Relaxed structures: amorphous SiO2/HfO2 with an oxide layer of 50% Li and 50% Tc

Each slab has the added oxide between SiO2 below and HfO2 above. Learned potentials melted, quenched and relaxed it. DFT then relaxed only its middle, for up to 12 steps.

A slab (Hf24Li4O112Si24Tc4), relaxed in r2SCAN:
168
Lattice="10.5 0 0 0 10.5 0 0 0 30" pbc="T T F"
O 4.976 3.59 5.334
O 7.311 4.863 5.386
O 5.118 6.359 5.394
O 6.064 8.851 5.446
O 5.819 0.955 5.535
O 8.697 2.614 5.64
O 8.28 0.032 5.667
O 0.345 1.408 5.713
O 3.318 1.573 5.812
Si 5.746 4.946 5.85
O 3.46 8.271 6.049
Si 4.845 2.131 6.086
O 9.864 5.05 6.144
Si 5.002 7.804 6.124
Si 6.719 10.214 6.071
Si 9.296 1.217 6.216
Si 8.514 4.124 6.198
Si 1.825 1.175 6.39
O 1.703 10.051 6.396
O 1.164 7.209 6.601
Si 2.095 8.552 6.876
Si 0.31 5.913 7.175
O 5.679 4.941 7.483
O 5.481 2.404 7.596
O 1.847 2.175 7.678
O 7.958 3.794 7.694
O 5.318 7.782 7.724
O 6.62 9.999 7.708
O 9.252 0.925 7.846
O 1.253 4.799 7.908
Si 6.4 3.652 8.167
O 9.771 6.56 8.201
O 2.117 8.838 8.475
Si 1.799 3.466 8.657
Si 5.643 9.071 8.657
O 8.858 8.914 8.875
O 4.357 10.012 8.975
Si 8.98 0.016 9.142
Si 9.407 7.5 9.407
O 3.187 3.861 9.495
Si 3.055 9.277 9.687
O 6.552 3.701 9.754
O 0.776 3.063 9.885
O 7.729 0.596 10.019
O 10.249 0.111 10.14
O 3.477 7.753 10.117
O 6.203 8.566 10.102
O 8.304 6.66 10.231
O 0.203 7.703 10.351
O 2.496 10.046 10.919
Si 3.534 4.152 11.086
Si 6.507 3.686 11.354
Si 0.846 2.932 11.512
O 3.73 5.683 11.52
Si 7.499 0.783 11.613
O 4.923 3.527 11.645
Si 3.408 7.247 11.622
Si 10.404 0.15 11.733
Si 6.068 8.623 11.726
Si 8.116 6.417 11.803
O 2.321 3.507 11.944
Si 0.389 7.735 11.943
O 7.145 2.323 11.975
O 7.337 4.978 11.989
O 0.934 1.356 12.056
O 6.417 10.179 12.127
O 10.16 3.604 12.309
O 1.901 7.288 12.325
O 4.632 8.105 12.335
Li 2.734 0.493 12.373
O 8.945 0.626 12.371
O 7.201 7.631 12.365
O 9.671 6.66 12.475
O 0.145 9.238 12.489
Li 0.163 5.107 13.154
Li 9.264 2.336 13.474
O 2.564 0.197 14.324
O 5.458 2.208 14.495
O 1.088 5.574 14.74
O 0.336 1.811 14.811
O 7.179 9.682 15.043
Tc 1.823 1.244 15.46
O 8.044 2.271 15.54
O 2.863 2.518 15.724
O 9.55 8.605 15.774
Tc 6.353 2.295 15.924
O 9.346 5.674 16.236
Tc 0.526 5.639 16.348
Tc 8.039 9.057 16.346
O 6.033 3.73 16.873
O 1.485 0.413 16.98
O 5.96 0.903 16.954
O 1.207 7.085 17.046
O 1.04 4.136 17.078
O 7.169 7.708 17.064
Li 9.145 1.853 17.513
O 8.231 10.251 17.63
O 7.777 2.272 18.731
O 10.449 2.087 18.838
O 2.481 2.183 18.944
O 5.241 5.634 18.878
O 7.739 5.574 18.89
O 0.011 5.677 18.949
O 2.654 9.129 18.855
O 0.104 9.156 18.933
O 5.619 9.168 18.926
O 2.508 5.642 18.966
Hf 6.487 0.569 19.083
O 5.269 2.217 19.062
Hf 6.489 7.225 19.06
Hf 1.435 0.379 19.15
Hf 1.369 3.909 19.238
Hf 6.548 3.921 19.224
Hf 1.423 7.43 19.22
O 8.114 7.641 20.21
O 8.098 0.295 20.329
Hf 9.188 2.162 20.387
Hf 3.924 5.652 20.443
Hf 9.167 5.673 20.37
Hf 4.048 9.153 20.372
Hf 3.874 2.164 20.475
Hf 9.376 9.204 20.476
O 2.856 0.36 20.644
O 2.799 3.914 20.737
O 8.047 3.878 20.666
O 2.864 7.444 20.689
O 0.07 3.872 20.839
O 5.393 7.367 20.833
O 0.133 0.447 20.875
O 5.378 0.416 20.85
O 5.354 3.973 20.898
O 0.11 7.414 20.887
O 9.463 2.159 22.549
O 4.215 5.656 22.545
O 9.462 5.661 22.545
O 4.212 9.173 22.542
O 9.461 9.172 22.541
O 4.212 2.163 22.55
O 1.488 2.162 22.748
O 6.738 2.158 22.739
O 1.485 5.659 22.742
O 6.736 5.654 22.746
O 1.485 9.163 22.739
O 6.735 9.158 22.742
Hf 0.369 0.411 23.034
Hf 5.619 0.409 23.031
Hf 0.371 3.908 23.037
Hf 5.62 3.905 23.036
Hf 0.372 7.411 23.029
Hf 5.625 7.407 23.032
Hf 2.956 2.16 24.136
Hf 8.203 2.156 24.131
Hf 2.957 5.659 24.128
Hf 8.208 5.655 24.13
Hf 2.956 9.163 24.126
Hf 8.208 9.16 24.128
O 4.245 0.411 24.504
O 9.494 0.408 24.506
O 4.247 3.91 24.508
O 9.495 3.91 24.505
O 4.249 7.412 24.498
O 9.499 7.412 24.498
O 1.803 0.408 24.56
O 7.052 0.409 24.557
O 1.807 3.913 24.563
O 7.055 3.904 24.561
O 1.81 7.411 24.551
O 7.06 7.406 24.557

A slab (Hf24Li4O112Si24Tc4), relaxed in r2SCAN:
168
Lattice="10.5 0 0 0 10.5 0 0 0 31" pbc="T T F"
O 4.485 0.013 5.314
O 4.401 7.62 5.377
O 4.502 2.638 5.861
Si 3.951 9.093 5.913
O 2.312 8.982 5.954
O 3.802 5.15 6.056
Si 5.057 1.201 6.311
O 6.688 1.162 6.476
O 2.048 3.235 6.688
Si 3.596 3.694 6.705
Si 4.222 6.594 6.657
O 0.42 6.954 7.091
Si 1.615 8.083 7.163
O 10.227 4.294 7.314
O 8.996 0.065 7.363
O 5.656 6.439 7.4
O 4.698 9.013 7.377
O 8.428 6.353 7.589
O 2.917 7.122 7.572
Si 7.608 0.792 7.792
O 4.47 0.941 7.828
Si 0.862 3.185 7.789
Si 9.959 5.845 7.83
O 0.477 1.61 7.972
O 0.916 9.347 7.964
Si 10.395 0.1 8.225
O 4.059 3.789 8.252
Si 6.963 6.134 8.292
Si 5.059 10.08 8.525
O 6.933 4.547 8.583
O 8.03 2.126 8.664
O 6.671 10.283 8.691
O 1.39 3.783 9.215
O 10.304 5.845 9.427
Si 7.233 3.267 9.47
O 6.843 6.903 9.74
O 10.003 0.117 9.798
Si 4.275 3.25 9.766
O 4.312 9.504 9.799
O 5.811 2.752 10.005
O 3.477 1.916 10.239
Si 0.863 4.921 10.262
O 8.213 3.717 10.645
O 3.913 4.52 10.669
O 1.937 5.91 10.941
Si 6.49 7.005 11.32
Si 4.327 9.004 11.334
Si 10.368 0.395 11.378
O 1.409 0.945 11.409
O 0.141 4.141 11.492
Si 3.547 5.898 11.52
Si 2.949 1.257 11.622
O 3.405 7.671 11.579
O 5.905 8.541 11.614
Si 9.276 3.323 11.77
O 9.494 1.735 11.932
O 5.261 6.093 11.852
Li 0.944 8.266 12.044
O 3.724 10.347 12.067
O 10.213 9.586 12.219
O 7.752 6.489 12.252
O 3.125 2.428 12.747
O 8.611 3.995 13.12
O 3.245 5.249 13.102
O 6.095 0.419 13.442
Si 8.172 5.541 13.522
Si 3.56 3.683 13.644
O 7.83 8.803 13.659
Li 5.2 6.444 13.79
O 5.151 3.55 13.939
O 1.267 8.047 13.968
Li 1.954 6.252 14.262
O 5.151 8.364 14.279
Tc 6.444 9.501 14.264
O 6.813 5.383 14.446
O 9.308 6.102 14.513
O 0.631 0.274 14.624
Li 8.813 2.538 14.675
O 2.854 3.636 15.085
Si 6.137 4.04 15.131
Tc 0.605 9.177 15.128
O 7.18 2.9 15.53
O 9.946 3.592 15.692
O 9.504 8.725 15.747
O 6.871 10.009 15.963
O 1.345 6.082 16.101
Hf 9.983 5.434 16.285
O 5.323 4.592 16.44
O 8.958 1.189 16.487
O 1.602 9.102 16.478
O 3.744 6.917 16.713
O 5.057 1.756 16.753
Hf 3.486 2.905 16.816
O 6.71 7.419 16.817
O 1.875 1.819 16.898
Hf 7.027 1.38 16.982
Hf 0.003 2.296 17.144
Si 2.452 6.19 17.274
Hf 8.088 8.737 17.373
Hf 5.41 6.298 17.648
O 2.919 4.68 17.848
O 9.149 6.447 17.785
O 0.242 4.152 18.073
O 9.905 8.868 18.432
O 7.381 2.934 18.477
O 7.342 10.375 18.464
O 1.786 6.734 18.695
O 4.779 10.007 18.854
O 10.264 1.503 18.984
O 3.449 1.94 18.973
O 2.253 10 19.221
O 5.978 5.309 19.338
O 4.361 7.364 19.327
O 7.64 7.984 19.294
Hf 1.523 4.605 19.533
Hf 9.533 7.196 19.623
Hf 0.23 10.271 19.612
Tc 3.892 0.539 19.868
Tc 7.512 3.52 20.12
Hf 2.637 8.151 20.116
O 8.307 5.002 20.354
Hf 7.001 9.572 20.422
O 0.192 5.688 20.528
O 5.68 0.855 20.56
O 3.383 4.794 20.681
O 0.64 8.29 20.683
O 8.589 2.403 20.882
O 1.163 3.201 20.916
Hf 5.023 6.169 20.857
O 8.915 9.856 20.876
O 6.1 3.384 21.1
O 3.482 9.787 21.334
O 0.973 0.339 21.432
O 3.608 1.776 21.483
O 6.267 7.945 21.488
O 8.959 7.18 21.712
O 3.248 7.24 21.841
Hf 0.03 1.98 22.156
Hf 2.755 3.666 22.29
Hf 5.417 1.778 22.516
Hf 10.16 5.539 22.546
Hf 10.015 8.963 22.521
O 5.977 5.686 22.595
O 6.199 10.371 22.695
O 1.655 5.242 22.84
Hf 2.558 0.15 23.075
O 9.748 3.575 23.121
O 9.707 0.407 23.218
O 1.806 2.079 23.247
Hf 7.421 7.194 23.157
O 4.44 3.702 23.349
O 7.228 2.282 23.413
O 1.273 9.206 23.379
O 0.186 7.117 23.627
Hf 2.278 7.274 23.63
O 8.363 8.873 23.774
O 4.274 0.893 23.899
O 8.484 5.616 23.863
Hf 7.996 0.531 24.333
O 3.394 9.007 24.331
Hf 5.314 9.458 24.312
Hf 5.082 5.416 24.372
Hf 8.12 3.658 24.548
O 5.88 7.486 24.483
O 3.328 6.147 24.875
O 6.466 4.417 25.346
O 8.719 2.003 25.452
O 6.554 10.339 25.503

A slab (Hf24Li4O112Si24Tc4), relaxed in r2SCAN:
168
Lattice="10.5 0 0 0 10.5 0 0 0 30" pbc="T T F"
O 0.985 2.749 5.226
O 1.237 5.369 5.353
O 4.037 5.784 5.424
O 2.121 0.061 5.6
O 10.129 0.573 5.601
O 2.299 7.861 5.578
O 9.185 4.072 5.809
Si 1.067 1.28 5.935
Si 0.334 4.105 5.923
O 6.572 4.59 5.912
Si 2.515 6.272 5.901
O 8.583 8.67 5.905
O 7.373 2.01 5.988
O 6.233 7.219 5.972
Si 5.492 5.781 6.238
Si 7.741 3.559 6.439
O 6.373 9.893 6.445
Si 1.964 9.177 6.475
Si 9.562 9.841 6.513
Si 7.108 8.425 6.604
Si 7.122 0.737 7.003
O 0.416 9.106 7.025
O 8.574 0.166 7.53
O 1.441 1.63 7.504
O 0.587 4.054 7.524
O 2.531 6.176 7.518
O 5.068 5.57 7.798
O 2.905 9.26 7.801
O 7.752 3.458 8.095
O 3.155 3.699 8.068
Si 1.657 3.068 8.24
O 7.347 8.009 8.164
O 6.284 1.317 8.259
Si 3.575 5.255 8.352
Si 6.89 2.571 9.183
Si 2.634 9.364 9.388
Li 5.513 10.124 9.521
O 9.359 8.955 9.625
O 5.64 3.449 9.74
Si 7.923 8.212 9.663
O 1.359 3.072 9.792
O 3.402 5.754 9.847
O 2.376 0.376 9.946
O 1.411 8.425 9.867
O 4.006 8.915 10.181
O 7.605 1.818 10.438
O 6.856 9.171 10.476
O 8.104 6.886 10.562
Si 0.07 8.827 10.706
O 7.479 4.405 11.204
Si 5.92 3.935 11.293
Si 1.278 3.395 11.37
O 0.314 10.265 11.413
Si 1.794 0.436 11.51
Si 3.435 5.64 11.457
O 10.266 3.904 11.566
O 4.894 5.039 11.801
O 10.225 7.68 11.781
O 2.272 4.587 11.859
Si 3.804 8.683 11.852
O 1.723 1.96 12.023
O 3.303 7.151 12.05
Si 7.297 1.796 12.133
Si 8.759 7.042 12.099
O 5.864 2.577 12.181
Si 8.792 4.152 12.172
Si 6.789 9.255 12.161
O 2.748 9.843 12.283
O 7.256 0.242 12.517
O 5.24 8.989 12.498
O 8.44 2.713 12.834
O 7.79 8.161 12.773
O 8.854 5.628 12.858
O 5.39 6.418 14.185
O 0.238 1.179 14.457
O 6.589 1.77 14.625
O 10.162 7.293 14.638
O 2.942 0.882 14.818
O 3.288 7.936 15.21
Tc 4.303 6.575 15.476
Tc 1.447 0.876 15.602
O 3.377 5.133 15.615
O 10.172 4.791 15.715
O 6.53 9.868 15.865
Tc 10.168 6.433 16.094
Tc 6.597 1.033 16.155
O 1.169 9.814 16.331
O 8.12 1.472 16.898
O 5.142 1.604 16.939
O 1.438 2.054 16.874
O 1.148 6.873 16.938
O 8.716 6.896 16.932
O 5.14 6.844 16.953
Li 2.746 8.849 17.049
Li 3.016 4.208 17.398
Li 10.136 9.484 17.512
O 3.125 0.389 18.745
O 10.159 0.367 18.735
O 6.632 0.358 18.797
O 3.162 2.933 18.817
O 3.146 5.609 18.751
O 10.16 5.652 18.848
O 3.113 8.146 18.765
O 6.65 2.853 18.924
O 10.136 2.857 18.913
O 6.668 5.625 18.854
O 6.669 8.103 18.915
O 10.176 8.201 18.869
Hf 1.385 1.588 19.148
Hf 8.39 1.585 19.149
Hf 4.9 1.547 19.156
Hf 1.397 6.784 19.196
Hf 4.955 6.787 19.175
Hf 8.374 6.79 19.186
Hf 3.139 9.483 20.32
Hf 6.651 9.483 20.349
Hf 3.163 4.221 20.397
Hf 6.658 4.214 20.378
Hf 10.144 4.225 20.372
Hf 10.15 9.501 20.411
O 1.398 0.074 20.541
O 4.879 0.05 20.549
O 8.407 0.076 20.537
O 1.419 5.296 20.586
O 4.892 5.306 20.573
O 8.407 5.305 20.596
O 1.436 2.81 20.78
O 4.863 2.812 20.792
O 8.401 2.826 20.8
O 1.423 8.074 20.788
O 4.854 8.07 20.765
O 8.434 8.08 20.797
O 3.144 1.155 22.441
O 6.653 1.159 22.438
O 10.155 1.158 22.434
O 3.142 6.407 22.442
O 6.652 6.412 22.438
O 10.149 6.412 22.445
O 3.147 3.68 22.64
O 6.65 3.683 22.631
O 10.148 3.686 22.632
O 3.157 8.932 22.637
O 6.657 8.935 22.629
O 10.16 8.933 22.637
Hf 1.396 2.565 22.924
Hf 4.9 2.568 22.926
Hf 8.401 2.568 22.919
Hf 1.406 7.816 22.931
Hf 4.906 7.819 22.924
Hf 8.406 7.819 22.925
Hf 3.148 5.151 24.026
Hf 6.651 5.153 24.02
Hf 10.148 5.152 24.026
Hf 3.157 10.401 24.026
Hf 6.659 10.401 24.021
Hf 10.159 10.404 24.021
O 1.401 1.19 24.395
O 4.903 1.192 24.394
O 8.41 1.192 24.389
O 8.398 4.002 24.448
O 1.4 6.441 24.402
O 4.899 6.443 24.392
O 8.397 6.444 24.398
O 1.394 3.999 24.452
O 4.902 4.003 24.451
O 1.411 9.248 24.458
O 4.912 9.251 24.452
O 8.406 9.252 24.45

A slab (Hf24Li4O112Si24Tc4), relaxed in r2SCAN:
168
Lattice="10.5 0 0 0 10.5 0 0 0 30" pbc="T T F"
O 5.09 1.649 5.327
O 2.459 2.173 5.343
O 3.092 10.142 5.31
O 7.808 2.2 5.592
O 2.63 7.328 5.617
Si 3.602 1.123 5.813
O 10.441 2.784 5.907
O 6.095 4.151 5.854
Si 6.279 2.517 6.044
O 2.141 4.635 6.001
O 9.418 0.23 6.071
O 0.182 6.115 6.063
Si 1.507 3.139 6.24
Si 3.26 8.761 6.16
Si 9.194 1.832 6.369
Si 1.749 6.162 6.393
O 4.846 8.746 6.384
O 8.343 5.433 6.5
O 9.32 8.074 6.627
Si 6.777 5.261 6.844
O 6.265 6.781 6.8
O 7.219 9.412 6.922
Si 9.443 6.507 6.999
Si 8.832 9.543 7.023
Si 6.088 8.315 7.29
O 3.617 1.126 7.443
O 6.202 2.205 7.643
O 2.619 8.9 7.638
O 1.699 2.822 7.835
O 8.988 1.961 7.994
O 1.749 6.509 8
O 6.53 4.688 8.344
Si 3.077 2.262 8.471
O 9.324 9.931 8.522
O 4.138 3.494 8.571
O 9.465 6.393 8.63
Si 5.746 3.326 8.721
Si 2.61 7.685 8.712
O 5.972 8.357 8.922
O 3.969 6.852 9.026
Si 9.275 0.928 9.182
O 0.114 1.478 9.917
O 3.091 1.661 9.951
Si 5.23 7.323 9.967
O 1.854 8.005 10.132
Si 9.284 6.053 10.217
O 8.091 0.93 10.285
O 6.165 3.249 10.263
Li 1.846 5.539 10.593
O 5.857 5.992 10.633
O 8.194 4.896 10.669
O 8.632 7.47 10.769
O 0.099 5.57 10.943
Si 6.65 4.625 11.046
O 4.784 8.289 11.141
O 1.045 10.159 11.339
Si 0.549 1.17 11.455
Si 3.324 1.592 11.561
Si 1.418 8.63 11.602
O 3.809 0.104 11.864
Si 8.221 0.801 11.889
O 1.804 1.989 12.074
O 3.007 5.358 12.051
O 4.444 2.516 12.228
Si 8.95 8.156 12.189
O 9.69 1.377 12.338
O 0.074 8.098 12.335
O 8.241 9.698 12.277
Si 4.158 9.116 12.365
O 6.972 1.489 12.616
O 6.426 4.126 12.585
O 2.668 8.474 12.618
Li 10.026 4.853 12.658
Si 5.854 2.649 13.045
O 8.167 7.515 13.42
O 5.274 9.171 13.506
Tc 2.61 5.276 13.744
O 0.893 5.213 13.904
O 8.785 3.79 14.162
Hf 7.083 9.005 14.306
O 3.248 3.873 14.422
O 5.636 2.405 14.614
O 3.275 6.607 14.578
O 9.254 9.637 14.902
O 0.186 7.357 15.562
O 6.489 7.826 15.707
Tc 8.965 3.678 15.843
O 6.735 10.414 15.831
Tc 10.362 8.92 16.048
O 10.464 3.022 16.206
O 1.383 9.804 16.254
Hf 5.46 1.569 16.422
O 5.027 5.331 16.47
O 7.718 2.624 16.647
O 8.832 5.212 16.558
O 4.325 10.355 16.755
O 2.384 5.69 16.895
Hf 5.947 9.025 17.1
O 3.918 2.501 17.271
Tc 3.901 6.093 17.419
O 4.151 7.88 17.452
O 9.533 8.86 17.518
Hf 2.743 9.711 17.967
O 6.276 1.126 18.377
Li 8.265 5.505 18.515
O 6.921 8.119 18.535
O 1.684 8.158 18.52
O 6.63 4.238 18.583
O 1.697 0.813 18.674
O 1.565 4.147 18.668
Hf 2.696 2.594 18.796
Hf 7.85 2.555 18.837
O 9.246 1.234 19.145
O 4.131 5.473 19.083
O 9.177 3.983 19.282
O 4.125 9.977 19.507
O 9.386 6.699 19.717
O 4.24 2.63 20.085
Hf 0.521 7.867 20.103
Hf 0.216 0.62 20.231
Hf 5.435 0.8 20.202
Hf 0.349 4.436 20.153
Hf 5.611 4.426 20.173
Hf 7.877 7.998 20.187
O 9.484 9.295 20.288
O 1.16 2.551 20.667
O 6.779 2.588 20.657
O 1.38 6.128 20.739
O 6.696 6.14 20.722
Li 4.497 8.409 20.741
O 1.495 9.6 20.771
O 6.637 9.682 20.764
O 0.168 0.876 22.35
O 5.417 0.871 22.362
O 0.163 4.371 22.351
O 5.413 4.365 22.364
O 0.165 7.873 22.352
O 5.414 7.861 22.363
O 2.697 0.87 22.546
O 2.693 4.374 22.548
O 2.694 7.873 22.548
O 7.945 0.868 22.556
O 7.94 4.365 22.564
O 7.943 7.868 22.559
Hf 1.579 2.622 22.829
Hf 1.578 6.122 22.832
Hf 1.579 9.622 22.832
Hf 6.831 9.618 22.846
Hf 6.828 2.616 22.851
Hf 6.828 6.117 22.85
Hf 4.163 0.869 23.943
Hf 9.42 0.869 23.941
Hf 4.161 4.37 23.944
Hf 9.42 4.367 23.943
Hf 4.162 7.869 23.944
Hf 9.418 7.869 23.942
O 0.215 2.622 24.308
O 5.458 2.616 24.323
O 0.214 6.12 24.309
O 5.459 6.114 24.323
O 0.214 9.624 24.307
O 5.458 9.618 24.313
O 3.016 2.621 24.359
O 8.273 2.615 24.376
O 3.016 6.123 24.364
O 8.274 6.12 24.372
O 3.015 9.62 24.366
O 8.272 9.62 24.372

A slab (Hf24Li4O112Si24Tc4), relaxed in r2SCAN:
168
Lattice="10.5 0 0 0 10.5 0 0 0 30" pbc="T T F"
O 4.387 8.602 5.253
O 2.157 7.042 5.393
O 7.006 9.18 5.418
O 1.742 9.541 5.471
O 4.971 0.527 5.663
O 9.665 8.575 5.68
Si 2.89 8.423 5.828
Si 5.517 9.542 5.97
O 5.868 2.868 6.107
O 2.182 4.626 6.132
O 10.315 5.756 6.072
O 10.125 0.453 6.2
O 7.888 6.806 6.176
O 8.047 4.34 6.277
Si 8.16 8.385 6.252
Si 0.329 9.527 6.29
O 3.144 2.26 6.416
Si 1.388 6 6.37
Si 4.702 1.822 6.574
O 0.4 2.81 6.591
Si 8.85 5.644 6.741
Si 1.938 3.24 6.895
Si 7.188 3.207 6.999
Si 9.874 1.693 7.172
O 8.286 2.009 7.155
O 3.113 8.473 7.445
O 5.635 9.435 7.583
O 8.072 8.752 7.846
O 0.643 9.047 7.828
O 1.496 6.551 7.902
O 4.987 1.571 8.167
O 8.966 5.626 8.365
Si 1.843 8.073 8.369
O 1.97 3.516 8.48
O 6.578 3.609 8.469
O 10.328 1.296 8.657
Si 6.776 9.222 8.71
Si 5.485 2.688 9.257
O 7.317 10.49 9.581
O 4.134 3.334 9.844
O 6.072 8.23 9.789
Si 2.554 2.988 9.889
O 2.296 8.317 9.861
Si 9.05 5.791 9.956
Si 0.432 1.088 10.143
O 2.028 1.44 10.054
O 10.478 5.321 10.544
O 8.821 7.332 10.478
O 6.211 2.114 10.575
O 7.805 4.967 10.636
O 0.252 10.1 10.783
Si 6.803 0.681 10.964
O 10.139 2.082 11.178
O 1.919 3.682 11.173
O 2.456 6.111 11.207
Si 2.696 7.673 11.281
Si 5.674 8.584 11.326
Si 1.237 5.087 11.573
O 5.66 10.195 11.559
O 4.226 7.989 11.695
Si 8.437 7.587 12.042
O 7.968 0.938 12.055
Si 7.643 4.834 12.246
O 6.895 8.028 12.241
Si 0.407 9.359 12.222
O 1.622 8.313 12.291
Si 9.085 2.067 12.409
O 9.507 8.64 12.624
O 8.45 3.515 12.696
O 8.533 6.14 12.824
O 6.203 4.859 12.914
O 0.883 5.127 13.109
O 0.842 10.4 13.373
O 9.765 1.729 13.849
O 2.565 1.802 13.791
Li 9.906 5.622 14.014
Li 2.211 4.622 14.33
Tc 1.056 1.421 14.443
O 5.344 2.673 14.837
Hf 5.604 4.895 14.854
O 0.156 7.282 14.983
O 0.904 3.143 15.188
O 3.795 5.223 15.174
O 6.826 6.338 15.575
O 4.151 0.296 15.685
O 1.226 0.603 15.889
Tc 4.571 1.84 16.161
O 9.091 4.854 16.323
Tc 0.642 7.127 16.592
O 3.207 2.726 16.705
O 5.979 4.298 16.849
O 1.411 5.574 16.818
Hf 0.043 3.736 16.896
O 1.716 8.346 16.959
Li 3.858 4.686 17.103
Hf 7.431 5.519 17.224
O 5.604 1.671 17.552
O 9.593 2.233 17.551
O 9.683 7.22 17.612
O 5.47 7.512 17.585
O 0.273 4.201 18.943
O 7.729 4.118 19.037
O 4.198 4.248 19.04
O 4.453 9.417 18.976
O 7.356 6.697 19.125
Tc 5.67 8.173 19.109
O 7.248 9.208 19.099
O 0.04 9.305 19.096
O 7.445 1.625 19.321
Hf 9.342 2.529 19.495
Hf 5.624 2.672 19.483
Hf 9.069 8.104 19.46
O 3.844 1.652 19.625
Li 2.301 2.671 19.566
O 0.764 1.65 19.743
O 2.171 6.339 20.205
O 5.037 6.958 20.204
Hf 0.631 5.209 20.642
Hf 3.78 5.249 20.64
Hf 7.696 5.238 20.635
O 9.498 6.47 20.554
Hf 0.425 10.475 20.638
Hf 4.102 0.074 20.75
Hf 7.419 0.215 20.76
O 9.202 1.137 21.012
O 5.762 1.374 21.112
O 5.844 4.217 21.072
O 2.296 9.712 21.141
O 2.254 3.957 21.192
O 9.254 3.972 21.167
O 9.055 9.155 21.19
O 5.763 9.291 21.164
O 0.499 5.218 22.833
O 4 5.219 22.835
O 7.502 5.215 22.834
O 0.508 10.469 22.829
O 4.007 10.464 22.83
O 7.501 10.468 22.832
O 0.5 2.693 23.027
O 4.003 2.691 23.02
O 7.498 2.69 23.025
O 0.497 7.942 23.028
O 4.001 7.939 23.03
O 7.505 7.938 23.022
Hf 2.251 3.808 23.313
Hf 5.75 3.81 23.315
Hf 9.249 3.808 23.315
Hf 2.25 9.055 23.313
Hf 5.753 9.056 23.314
Hf 9.25 9.058 23.313
Hf 0.502 1.22 24.413
Hf 4.003 1.22 24.412
Hf 7.5 1.222 24.416
Hf 0.496 6.47 24.419
Hf 3.998 6.47 24.42
Hf 7.501 6.472 24.417
O 2.255 2.366 24.837
O 5.748 2.371 24.843
O 9.248 2.371 24.842
O 2.248 5.174 24.789
O 5.747 5.178 24.79
O 9.248 5.178 24.789
O 2.244 7.616 24.843
O 5.753 7.619 24.841
O 9.246 7.622 24.848
O 2.255 10.424 24.784
O 5.754 10.427 24.786
O 9.255 10.431 24.781
